Relaxed surfaces of SiNi2Ga2 (P-3m1)

Miller indices refer to the conventional cell with roughly a = 3.9 Å, c = 4.9 Å. A slab's termination, or an adsorbate's site, needn't be the most stable one. Unless it was free, the lattice is the bulk crystal's, which may come from another functional.

A (01-12) slab (10 Ga, 10 Ni and 5 Si atoms), relaxed in r2SCAN:
25
Lattice="3.92 0 0 0 8.3662 0 0 0 22.141" pbc="T T F"
Ga 0 2.944 6.809
Si 0 0.08 7.015
Ga 0 5.561 7.05
Ni 1.96 7.175 7.071
Ni 1.96 1.333 7.252
Si 1.96 2.856 8.922
Ga 1.96 5.595 8.881
Ni 0 1.484 8.987
Ga 1.96 8.299 9.213
Ni 0 4.077 9.28
Ga 0 0.022 10.948
Ni 1.96 4.218 10.992
Si 0 5.51 11.07
Ni 1.96 6.803 11.149
Ga 0 2.632 11.193
Ga 1.96 2.722 12.928
Ni 0 6.944 12.861
Ni 0 1.17 13.154
Si 1.96 8.165 13.219
Ga 1.96 5.426 13.26
Ni 1.96 1.322 14.889
Si 0 2.574 15.126
Ni 1.96 3.845 15.07
Ga 0 5.46 15.091
Ga 0 8.077 15.332

A (01-12) slab with CO2H added as an adsorbate (1 C, 20 Ga, 1 H, 20 Ni, 2 O and 10 Si atoms), relaxed in r2SCAN with the first 26 atoms held:
54
Lattice="7.8401 0 0 0 8.3662 0 0 0 22.141" pbc="T T F"
Ga 0 2.944 5.559
Ga 3.92 2.944 5.559
Si 0 0.08 5.765
Si 3.92 0.08 5.765
Ga 0 5.561 5.8
Ga 3.92 5.561 5.8
Ni 1.96 7.175 5.821
Ni 5.88 7.175 5.821
Ni 1.96 1.333 6.002
Ni 5.88 1.333 6.002
Ga 1.96 5.595 7.631
Ga 5.88 5.595 7.631
Ni 0 1.484 7.737
Ni 3.92 1.484 7.737
Si 1.96 2.856 7.672
Si 5.88 2.856 7.672
Ni 0 4.077 8.03
Ni 3.92 4.077 8.03
Ga 1.96 8.299 7.963
Ga 5.88 8.299 7.963
Ga 0 0.022 9.698
Ga 3.92 0.022 9.698
Ni 1.96 4.218 9.742
Ni 5.88 4.218 9.742
Si 0 5.51 9.82
Si 3.92 5.51 9.82
Ga 0.012 2.629 9.948
Ga 3.914 2.635 9.936
Ni 1.955 6.811 9.904
Ni 5.888 6.81 9.895
Ni 0.005 6.948 11.642
Ni 3.916 6.953 11.612
Ga 1.968 2.709 11.679
Ga 5.887 2.712 11.655
Si 5.876 8.219 11.826
Ni 3.918 1.181 11.928
Ni 0.027 1.144 11.96
Ga 1.952 5.441 11.993
Ga 5.861 5.412 11.966
Si 1.96 8.178 11.976
Ni 5.881 1.287 13.632
Ni 2.064 1.344 13.749
Si 3.958 2.647 13.833
Si 7.837 2.625 13.759
Ni 5.877 3.833 13.779
Ni 1.966 3.873 13.779
Ga 7.803 5.373 13.781
Ga 3.912 5.451 13.813
Ga 4.028 8.014 14.02
Ga 7.215 7.778 14.291
C 1.672 0.647 15.442
O 0.699 8.261 15.721
O 2.404 1.023 16.499
H 2.01 0.615 17.29

A (01-12) slab with CO2H added as an adsorbate (1 C, 20 Ga, 1 H, 20 Ni, 2 O and 10 Si atoms), relaxed in r2SCAN with the first 26 atoms held:
54
Lattice="7.8401 0 0 0 8.3662 0 0 0 22.141" pbc="T T F"
Ga 0 2.944 5.559
Ga 3.92 2.944 5.559
Si 0 0.08 5.765
Si 3.92 0.08 5.765
Ga 0 5.561 5.8
Ga 3.92 5.561 5.8
Ni 1.96 7.175 5.821
Ni 5.88 7.175 5.821
Ni 1.96 1.333 6.002
Ni 5.88 1.333 6.002
Ga 1.96 5.595 7.631
Ga 5.88 5.595 7.631
Ni 0 1.484 7.737
Ni 3.92 1.484 7.737
Si 1.96 2.856 7.672
Si 5.88 2.856 7.672
Ni 0 4.077 8.03
Ni 3.92 4.077 8.03
Ga 1.96 8.299 7.963
Ga 5.88 8.299 7.963
Ga 0 0.022 9.698
Ga 3.92 0.022 9.698
Ni 1.96 4.218 9.742
Ni 5.88 4.218 9.742
Si 0 5.51 9.82
Si 3.92 5.51 9.82
Ga 3.903 2.643 9.95
Ni 1.96 6.805 9.915
Ni 5.883 6.81 9.914
Ga 0.019 2.645 9.961
Ni 0.001 6.932 11.62
Ni 3.919 6.947 11.615
Ga 5.882 2.696 11.653
Ga 1.96 2.783 11.728
Ni 0 1.157 11.893
Ni 3.923 1.16 11.884
Si 1.954 8.17 11.935
Ga 1.963 5.415 12.036
Ga 5.873 5.414 11.976
Si 5.887 8.179 11.959
Ni 1.938 1.329 13.584
Ni 5.888 1.336 13.644
Si 3.938 2.571 13.823
Ni 5.88 3.849 13.775
Ga 7.811 5.448 13.832
Ga 3.954 5.492 13.823
Ni 1.992 3.879 13.981
Ga 3.923 8.114 14.07
Ga 7.82 8.059 14.065
Si 7.792 2.531 14.179
C 1.422 3.623 15.748
O 0.412 2.836 15.917
H 2.656 4.648 16.683
O 1.925 4.05 16.889

A (01-12) slab with CO2H added as an adsorbate (1 C, 20 Ga, 1 H, 20 Ni, 2 O and 10 Si atoms), relaxed in r2SCAN with the first 26 atoms held:
54
Lattice="7.8401 0 0 0 8.3662 0 0 0 22.141" pbc="T T F"
Ga 0 2.944 5.559
Ga 3.92 2.944 5.559
Si 0 0.08 5.765
Si 3.92 0.08 5.765
Ga 0 5.561 5.8
Ga 3.92 5.561 5.8
Ni 1.96 7.175 5.821
Ni 5.88 7.175 5.821
Ni 1.96 1.333 6.002
Ni 5.88 1.333 6.002
Ga 1.96 5.595 7.631
Ga 5.88 5.595 7.631
Ni 0 1.484 7.737
Ni 3.92 1.484 7.737
Si 1.96 2.856 7.672
Si 5.88 2.856 7.672
Ni 0 4.077 8.03
Ni 3.92 4.077 8.03
Ga 1.96 8.299 7.963
Ga 5.88 8.299 7.963
Ga 0 0.022 9.698
Ga 3.92 0.022 9.698
Ni 1.96 4.218 9.742
Ni 5.88 4.218 9.742
Si 0 5.51 9.82
Si 3.92 5.51 9.82
Ni 1.957 6.804 9.916
Ni 5.884 6.812 9.904
Ga 0.024 2.648 9.963
Ga 3.901 2.645 9.956
Ni 0.001 6.931 11.618
Ni 3.92 6.949 11.604
Ga 5.889 2.699 11.658
Ga 1.951 2.784 11.75
Ni 0.009 1.148 11.876
Ni 3.928 1.165 11.889
Si 1.962 8.179 11.939
Ga 5.869 5.41 11.96
Si 5.886 8.179 11.954
Ga 1.961 5.43 12.055
Ni 1.947 1.324 13.606
Ni 5.916 1.339 13.63
Si 3.939 2.549 13.836
Ni 5.871 3.846 13.783
Ga 3.972 5.487 13.816
Ga 7.774 5.459 13.803
Ni 1.978 3.882 13.944
Ga 3.936 8.104 14.065
Ga 7.833 8.066 14.054
Si 7.83 2.54 14.226
O 0.124 2.622 16.019
O 1.864 4.048 15.962
C 1.026 3.368 16.563
H 1.009 3.373 17.658

A (01-12) slab with CO2H added as an adsorbate (1 C, 20 Ga, 1 H, 20 Ni, 2 O and 10 Si atoms), relaxed in r2SCAN with the first 26 atoms held:
54
Lattice="7.8401 0 0 0 8.3662 0 0 0 22.141" pbc="T T F"
Ga 0 2.944 5.559
Ga 3.92 2.944 5.559
Si 0 0.08 5.765
Si 3.92 0.08 5.765
Ga 0 5.561 5.8
Ga 3.92 5.561 5.8
Ni 1.96 7.175 5.821
Ni 5.88 7.175 5.821
Ni 1.96 1.333 6.002
Ni 5.88 1.333 6.002
Ga 1.96 5.595 7.631
Ga 5.88 5.595 7.631
Ni 0 1.484 7.737
Ni 3.92 1.484 7.737
Si 1.96 2.856 7.672
Si 5.88 2.856 7.672
Ni 0 4.077 8.03
Ni 3.92 4.077 8.03
Ga 1.96 8.299 7.963
Ga 5.88 8.299 7.963
Ga 0 0.022 9.698
Ga 3.92 0.022 9.698
Ni 1.96 4.218 9.742
Ni 5.88 4.218 9.742
Si 0 5.51 9.82
Si 3.92 5.51 9.82
Ga 0 2.642 9.913
Ga 3.92 2.633 9.92
Ni 1.925 6.805 9.947
Ni 5.916 6.805 9.947
Ga 1.966 2.695 11.622
Ga 5.873 2.694 11.622
Ni 3.92 6.949 11.601
Ni 0 1.193 11.843
Ni 0 6.917 11.804
Ni 3.92 1.166 11.876
Si 1.979 8.162 11.95
Ga 2.045 5.406 12.007
Ga 5.796 5.406 12.007
Si 5.862 8.162 11.951
Ni 1.969 1.326 13.587
Ni 5.872 1.324 13.589
Ga -0.001 5.204 13.659
Ni 2.009 3.788 13.754
Ni 5.831 3.787 13.753
Si 3.92 2.527 13.861
Si 0 2.563 13.871
Ga 3.92 5.428 13.885
Ga 0.003 8.267 13.932
Ga 3.919 8.082 14.055
O 7.831 5.538 15.631
O 0 7.779 15.815
C 7.834 6.61 16.279
H 7.83 6.527 17.373

A (01-12) slab (20 Ga, 20 Ni and 10 Si atoms), relaxed in r2SCAN with the first 26 atoms held:
50
Lattice="7.8401 0 0 0 8.3662 0 0 0 22.141" pbc="T T F"
Ga 0 2.944 5.559
Ga 3.92 2.944 5.559
Si 0 0.08 5.765
Si 3.92 0.08 5.765
Ga 0 5.561 5.8
Ga 3.92 5.561 5.8
Ni 1.96 7.175 5.821
Ni 5.88 7.175 5.821
Ni 1.96 1.333 6.002
Ni 5.88 1.333 6.002
Ga 1.96 5.595 7.631
Ga 5.88 5.595 7.631
Ni 0 1.484 7.737
Ni 3.92 1.484 7.737
Si 1.96 2.856 7.672
Si 5.88 2.856 7.672
Ni 0 4.077 8.03
Ni 3.92 4.077 8.03
Ga 1.96 8.299 7.963
Ga 5.88 8.299 7.963
Ga 0 0.022 9.698
Ga 3.92 0.022 9.698
Ni 1.96 4.218 9.742
Ni 5.88 4.218 9.742
Si 0 5.51 9.82
Si 3.92 5.51 9.82
Ga 0.001 2.636 9.942
Ga 3.919 2.637 9.943
Ni 1.96 6.805 9.904
Ni 5.88 6.806 9.903
Ni 0 6.946 11.611
Ni 3.92 6.944 11.612
Ga 1.958 2.719 11.677
Ga 5.882 2.718 11.675
Ni 0.001 1.171 11.903
Ni 3.919 1.171 11.905
Ga 1.96 5.427 12.005
Ga 5.88 5.426 12.004
Si 1.96 8.162 11.963
Si 5.88 8.165 11.96
Ni 1.961 1.318 13.635
Ni 5.878 1.319 13.634
Ni 1.958 3.844 13.813
Ni 5.882 3.845 13.812
Ga 0 5.45 13.825
Ga 3.92 5.448 13.826
Si 0 2.572 13.869
Si 3.92 2.576 13.869
Ga 3.921 8.079 14.08
Ga 7.839 8.082 14.079
